Relaxed structures from a DFT study of a free-standing (110) film of 2 cation layers cut from tetragonal (P42/nmc) HfO2; indexed on a 3.6 × 3.6 × 5.2 Å cell, with 2 H2O taken up on each face per 26 Å² cell

They can include metastable forms, forms that only their symmetry keeps from distorting, and reference structures, such as a clean host or a free molecule. Many lattices were held, and may come from another functional. Learned potentials proposed many of the starting structures, and made any amorphous part.

A film (8 H, 4 Hf and 12 O atoms), relaxed in r2SCAN+rVV10:
24
Lattice="5.0421 0 0 0 5.1571 0 0 0 20.7" pbc="T T F"
H 1.239 1.329 7.005
H 1.283 3.907 7.004
O 0.951 0.96 7.843
H 2.798 2.498 7.77
O 1.573 3.539 7.842
H 4.768 5.077 7.771
O 3.451 1.801 8.021
O 4.115 4.379 8.021
Hf 2.532 0.102 9.079
Hf 5.034 2.68 9.08
O 1.275 1.587 10.264
O 1.248 4.166 10.262
O 3.775 1.031 10.435
O 3.79 3.609 10.436
Hf 2.516 2.51 11.622
Hf 0.01 5.09 11.621
O 1.595 0.809 12.679
O 0.931 3.388 12.678
H 2.246 0.111 12.933
O 4.094 1.651 12.86
H 0.279 2.69 12.931
O 3.474 4.229 12.861
H 3.803 1.278 13.696
H 3.767 3.857 13.696

A film (8 H, 4 Hf and 12 O atoms), relaxed in r2SCAN+rVV10:
24
Lattice="5.0421 0 0 0 5.1571 0 0 0 20.6" pbc="T T F"
H 3.765 1.339 7.007
H 3.794 3.917 7.009
H 0.288 0.173 7.693
H 2.228 2.752 7.693
O 3.472 1.714 7.842
O 4.087 4.292 7.843
O 0.939 0.878 7.917
O 1.577 3.457 7.917
Hf 0.026 2.572 9.035
Hf 2.49 5.151 9.035
O 3.779 1.031 10.301
O 1.259 1.544 10.3
O 3.78 3.609 10.302
O 1.258 4.122 10.3
Hf 2.492 2.57 11.566
Hf 0.024 5.148 11.566
O 1.577 0.874 12.682
O 0.939 3.453 12.682
O 4.085 1.711 12.762
O 3.473 4.29 12.763
H 2.226 0.17 12.91
H 0.29 2.748 12.91
H 3.789 1.33 13.592
H 3.77 3.908 13.593
